Relaxed structures from a DFT study of EtOH adsorbed on bare MgO(100)

They can include metastable forms and reference structures, such as a clean host or a free molecule. Learned potentials proposed many of the starting structures, and made any amorphous part.

A slab (C2H6Mg48O49), relaxed in r2SCAN+rVV10 with the first 32 atoms held:
105
Lattice="11.8655 0 0 0 11.8655 0 0 0 25" pbc="T T F"
O 1.464 1.476 5
O 4.431 1.476 5
O 7.397 1.476 5
O 10.364 1.476 5
Mg 2.948 2.96 5.04
Mg 5.915 2.96 5.04
Mg 8.881 2.96 5.04
Mg 11.847 2.96 5.04
O 1.464 4.442 5
O 4.431 4.442 5
O 7.397 4.442 5
O 10.364 4.442 5
Mg 2.948 5.926 5.04
Mg 5.915 5.926 5.04
Mg 8.881 5.926 5.04
Mg 11.847 5.926 5.04
O 1.464 7.408 5
O 4.431 7.408 5
O 7.397 7.408 5
O 10.364 7.408 5
Mg 2.948 8.892 5.04
Mg 5.915 8.892 5.04
Mg 8.881 8.892 5.04
Mg 11.847 8.892 5.04
O 1.464 10.375 5
O 4.431 10.375 5
O 7.397 10.375 5
O 10.364 10.375 5
Mg 2.948 11.859 5.04
Mg 5.915 11.859 5.04
Mg 8.881 11.859 5.04
Mg 11.847 11.859 5.04
Mg 1.463 1.473 7.125
Mg 4.43 1.477 7.119
Mg 7.396 1.479 7.115
Mg 10.372 1.472 7.128
O 2.95 2.962 7.118
O 5.915 2.96 7.12
O 8.879 2.96 7.117
O 11.848 2.962 7.119
Mg 1.466 4.442 7.118
Mg 4.431 4.442 7.119
Mg 7.397 4.443 7.119
Mg 10.364 4.442 7.117
O 2.949 5.925 7.119
O 5.915 5.925 7.12
O 8.88 5.926 7.12
O 11.847 5.926 7.119
Mg 1.467 7.408 7.117
Mg 4.43 7.409 7.118
Mg 7.396 7.407 7.118
Mg 10.364 7.408 7.12
O 2.95 8.888 7.115
O 5.915 8.891 7.119
O 8.881 8.893 7.123
O 11.841 8.892 7.124
Mg 1.461 10.381 7.127
Mg 4.429 10.375 7.117
Mg 7.395 10.373 7.118
Mg 10.371 10.38 7.129
O 2.951 11.861 7.118
O 5.916 11.859 7.119
O 8.882 11.854 7.122
O 11.844 11.857 7.14
Mg 8.864 0.004 9.18
O 1.48 1.494 9.239
O 4.435 1.476 9.24
O 7.395 1.477 9.239
O 10.353 1.487 9.232
Mg 2.95 2.961 9.198
Mg 5.913 2.959 9.199
Mg 8.881 2.962 9.193
Mg 11.847 2.966 9.192
O 1.464 4.445 9.241
O 4.432 4.443 9.241
O 7.397 4.442 9.24
O 10.364 4.444 9.239
Mg 2.948 5.926 9.199
Mg 5.913 5.925 9.2
Mg 8.882 5.923 9.199
Mg 11.848 5.924 9.199
O 1.466 7.404 9.237
O 4.431 7.409 9.239
O 7.395 7.406 9.241
O 10.364 7.405 9.241
Mg 2.948 8.894 9.195
Mg 5.909 8.893 9.199
Mg 8.867 8.877 9.198
Mg 11.863 8.88 9.195
O 1.478 10.362 9.212
O 4.434 10.375 9.238
O 7.393 10.376 9.24
Mg 2.952 11.855 9.2
Mg 5.91 11.858 9.198
Mg 0.027 0.022 9.305
O 10.332 10.349 9.293
H 10.812 10.857 10.932
O 11.49 11.415 11.393
H 10.068 1.002 11.811
H 0.509 1.949 11.96
C 10.874 0.454 12.314
C 0.065 1.415 12.803
H 10.446 11.754 13.149
H 0.864 0.877 13.315
H 11.501 2.142 13.493

A slab (C2H6Mg48O49), relaxed in r2SCAN+rVV10 with the first 32 atoms held:
105
Lattice="11.8655 0 0 0 11.8655 0 0 0 25" pbc="T T F"
O 1.464 1.476 5
O 4.431 1.476 5
O 7.397 1.476 5
O 10.364 1.476 5
Mg 2.948 2.96 5.04
Mg 5.915 2.96 5.04
Mg 8.881 2.96 5.04
Mg 11.847 2.96 5.04
O 1.464 4.442 5
O 4.431 4.442 5
O 7.397 4.442 5
O 10.364 4.442 5
Mg 2.948 5.926 5.04
Mg 5.915 5.926 5.04
Mg 8.881 5.926 5.04
Mg 11.847 5.926 5.04
O 1.464 7.408 5
O 4.431 7.408 5
O 7.397 7.408 5
O 10.364 7.408 5
Mg 2.948 8.892 5.04
Mg 5.915 8.892 5.04
Mg 8.881 8.892 5.04
Mg 11.847 8.892 5.04
O 1.464 10.375 5
O 4.431 10.375 5
O 7.397 10.375 5
O 10.364 10.375 5
Mg 2.948 11.859 5.04
Mg 5.915 11.859 5.04
Mg 8.881 11.859 5.04
Mg 11.847 11.859 5.04
Mg 1.458 1.472 7.128
Mg 4.431 1.478 7.117
Mg 7.398 1.478 7.118
Mg 10.367 1.474 7.126
O 2.951 2.961 7.115
O 5.915 2.96 7.119
O 8.878 2.961 7.118
O 11.845 2.962 7.119
Mg 1.465 4.44 7.118
Mg 4.431 4.441 7.119
Mg 7.398 4.442 7.119
Mg 10.363 4.441 7.119
O 2.949 5.926 7.119
O 5.915 5.926 7.12
O 8.88 5.926 7.12
O 11.847 5.927 7.119
Mg 1.467 7.406 7.118
Mg 4.433 7.407 7.118
Mg 7.397 7.408 7.119
Mg 10.361 7.407 7.115
O 2.947 8.892 7.123
O 5.914 8.891 7.12
O 8.88 8.89 7.117
O 11.851 8.892 7.122
Mg 1.46 10.382 7.128
Mg 4.432 10.375 7.119
Mg 7.398 10.375 7.116
Mg 10.368 10.383 7.128
O 2.947 11.852 7.124
O 5.914 11.858 7.119
O 8.878 11.859 7.118
O 11.849 11.855 7.14
Mg 2.961 0.009 9.194
O 1.477 1.488 9.214
O 4.436 1.478 9.237
O 7.394 1.476 9.24
O 10.346 1.491 9.239
Mg 2.946 2.959 9.196
Mg 5.914 2.959 9.199
Mg 8.879 2.961 9.199
Mg 11.85 2.963 9.2
O 1.465 4.445 9.238
O 4.431 4.442 9.24
O 7.397 4.443 9.241
O 10.364 4.446 9.24
Mg 2.947 5.92 9.199
Mg 5.915 5.924 9.2
Mg 8.881 5.925 9.199
Mg 11.847 5.921 9.198
O 1.464 7.404 9.24
O 4.434 7.406 9.241
O 7.398 7.409 9.24
O 10.363 7.406 9.239
Mg 2.963 8.877 9.197
Mg 5.918 8.893 9.199
Mg 8.877 8.892 9.193
Mg 11.836 8.874 9.179
O 4.435 10.375 9.241
O 7.396 10.375 9.239
O 10.353 10.364 9.229
Mg 5.916 11.859 9.198
Mg 8.873 11.858 9.191
Mg 11.814 0.038 9.306
O 1.492 10.343 9.292
H 0.998 10.822 10.908
O 0.426 11.474 11.393
H 10.911 9.971 11.776
H 9.832 0.348 11.946
C 11.411 10.799 12.295
C 10.387 11.792 12.788
H 0.124 10.39 13.131
H 10.873 0.751 13.311
H 9.681 11.313 13.468

A slab (C2H6Mg48O49), relaxed in r2SCAN+rVV10 with the first 32 atoms held:
105
Lattice="11.8655 0 0 0 11.8655 0 0 0 25" pbc="T T F"
O 1.464 1.476 5
O 4.431 1.476 5
O 7.397 1.476 5
O 10.364 1.476 5
Mg 2.948 2.96 5.04
Mg 5.915 2.96 5.04
Mg 8.881 2.96 5.04
Mg 11.847 2.96 5.04
O 1.464 4.442 5
O 4.431 4.442 5
O 7.397 4.442 5
O 10.364 4.442 5
Mg 2.948 5.926 5.04
Mg 5.915 5.926 5.04
Mg 8.881 5.926 5.04
Mg 11.847 5.926 5.04
O 1.464 7.408 5
O 4.431 7.408 5
O 7.397 7.408 5
O 10.364 7.408 5
Mg 2.948 8.892 5.04
Mg 5.915 8.892 5.04
Mg 8.881 8.892 5.04
Mg 11.847 8.892 5.04
O 1.464 10.375 5
O 4.431 10.375 5
O 7.397 10.375 5
O 10.364 10.375 5
Mg 2.948 11.859 5.04
Mg 5.915 11.859 5.04
Mg 8.881 11.859 5.04
Mg 11.847 11.859 5.04
Mg 1.46 1.469 7.128
Mg 4.432 1.477 7.119
Mg 7.398 1.476 7.117
Mg 10.369 1.467 7.128
O 2.947 2.96 7.122
O 5.914 2.96 7.12
O 8.88 2.961 7.117
O 11.851 2.959 7.122
Mg 1.467 4.445 7.118
Mg 4.433 4.444 7.117
Mg 7.397 4.443 7.119
Mg 10.361 4.445 7.115
O 2.949 5.925 7.12
O 5.915 5.926 7.12
O 8.88 5.925 7.119
O 11.847 5.924 7.119
Mg 1.465 7.411 7.118
Mg 4.431 7.41 7.119
Mg 7.398 7.409 7.119
Mg 10.363 7.41 7.119
O 2.95 8.89 7.116
O 5.915 8.891 7.119
O 8.879 8.89 7.119
O 11.845 8.889 7.119
Mg 1.458 10.38 7.128
Mg 4.431 10.373 7.116
Mg 7.398 10.374 7.118
Mg 10.367 10.377 7.126
O 2.948 11.864 7.123
O 5.914 11.859 7.119
O 8.878 11.857 7.119
O 11.848 11.861 7.14
O 4.436 1.476 9.24
O 7.397 1.476 9.24
O 10.355 1.487 9.23
Mg 2.966 2.975 9.196
Mg 5.918 2.958 9.199
Mg 8.877 2.959 9.193
Mg 11.833 2.979 9.177
O 1.464 4.446 9.244
O 4.434 4.446 9.241
O 7.398 4.442 9.24
O 10.363 4.445 9.239
Mg 2.948 5.931 9.2
Mg 5.915 5.927 9.2
Mg 8.88 5.927 9.199
Mg 11.847 5.931 9.198
O 1.465 7.406 9.238
O 4.431 7.409 9.24
O 7.397 7.408 9.241
O 10.364 7.405 9.24
Mg 2.946 8.892 9.197
Mg 5.914 8.892 9.199
Mg 8.879 8.89 9.2
Mg 11.85 8.888 9.201
O 1.476 10.365 9.216
O 4.436 10.373 9.236
O 7.394 10.375 9.239
O 10.346 10.36 9.239
Mg 2.963 11.841 9.194
Mg 5.916 11.858 9.198
Mg 8.873 11.857 9.195
O 1.496 1.51 9.28
Mg 11.81 11.81 9.312
H 1.023 1.049 10.826
O 0.477 0.429 11.393
H 10.675 1.595 11.778
H 0.836 3.025 12.167
C 11.552 1.196 12.304
C 0.49 2.318 12.929
H 11.199 0.499 13.067
H 1.366 1.924 13.447
H 11.749 2.875 13.644

A slab (C2H6Mg48O49), relaxed in r2SCAN+rVV10 with the first 32 atoms held:
105
Lattice="11.8655 0 0 0 11.8655 0 0 0 25" pbc="T T F"
O 1.464 1.476 5
O 4.431 1.476 5
O 7.397 1.476 5
O 10.364 1.476 5
Mg 2.948 2.96 5.04
Mg 5.915 2.96 5.04
Mg 8.881 2.96 5.04
Mg 11.847 2.96 5.04
O 1.464 4.442 5
O 4.431 4.442 5
O 7.397 4.442 5
O 10.364 4.442 5
Mg 2.948 5.926 5.04
Mg 5.915 5.926 5.04
Mg 8.881 5.926 5.04
Mg 11.847 5.926 5.04
O 1.464 7.408 5
O 4.431 7.408 5
O 7.397 7.408 5
O 10.364 7.408 5
Mg 2.948 8.892 5.04
Mg 5.915 8.892 5.04
Mg 8.881 8.892 5.04
Mg 11.847 8.892 5.04
O 1.464 10.375 5
O 4.431 10.375 5
O 7.397 10.375 5
O 10.364 10.375 5
Mg 2.948 11.859 5.04
Mg 5.915 11.859 5.04
Mg 8.881 11.859 5.04
Mg 11.847 11.859 5.04
Mg 1.462 1.473 7.126
Mg 4.429 1.477 7.119
Mg 7.395 1.479 7.115
Mg 10.373 1.471 7.128
O 2.95 2.961 7.119
O 5.914 2.96 7.119
O 8.879 2.96 7.117
O 11.848 2.962 7.119
Mg 1.466 4.442 7.119
Mg 4.43 4.442 7.119
Mg 7.397 4.443 7.119
Mg 10.364 4.441 7.117
O 2.949 5.925 7.119
O 5.914 5.925 7.12
O 8.88 5.926 7.12
O 11.847 5.926 7.119
Mg 1.467 7.408 7.117
Mg 4.43 7.409 7.119
Mg 7.395 7.407 7.118
Mg 10.363 7.408 7.119
O 2.95 8.889 7.116
O 5.915 8.891 7.12
O 8.88 8.892 7.122
O 11.841 8.892 7.123
Mg 1.46 10.382 7.128
Mg 4.429 10.375 7.118
Mg 7.395 10.373 7.117
Mg 10.371 10.38 7.128
O 2.951 11.861 7.119
O 5.916 11.858 7.119
O 8.88 11.854 7.121
O 11.844 11.857 7.14
Mg 8.861 0.007 9.177
O 1.48 1.494 9.24
O 4.435 1.476 9.24
O 7.395 1.477 9.239
O 10.352 1.485 9.23
Mg 2.95 2.961 9.2
Mg 5.913 2.959 9.199
Mg 8.881 2.962 9.193
Mg 11.849 2.966 9.195
O 1.465 4.446 9.239
O 4.432 4.443 9.241
O 7.397 4.442 9.24
O 10.364 4.443 9.24
Mg 2.948 5.926 9.199
Mg 5.912 5.925 9.2
Mg 8.882 5.921 9.199
Mg 11.848 5.923 9.198
O 1.466 7.404 9.236
O 4.431 7.409 9.24
O 7.394 7.406 9.241
O 10.364 7.404 9.24
Mg 2.947 8.894 9.197
Mg 5.908 8.892 9.199
Mg 8.865 8.874 9.196
Mg 11.864 8.877 9.194
O 1.474 10.364 9.216
O 4.434 10.375 9.238
O 7.393 10.376 9.243
Mg 2.952 11.856 9.201
Mg 5.909 11.858 9.198
Mg 0.029 0.03 9.312
O 10.33 10.344 9.279
H 10.786 10.818 10.823
O 11.402 11.364 11.395
H 10.287 1.199 11.783
H 8.759 11.089 12.045
C 10.628 0.291 12.298
C 9.447 11.382 12.846
H 11.302 0.59 13.103
H 9.78 10.474 13.352
H 8.884 0.124 13.556
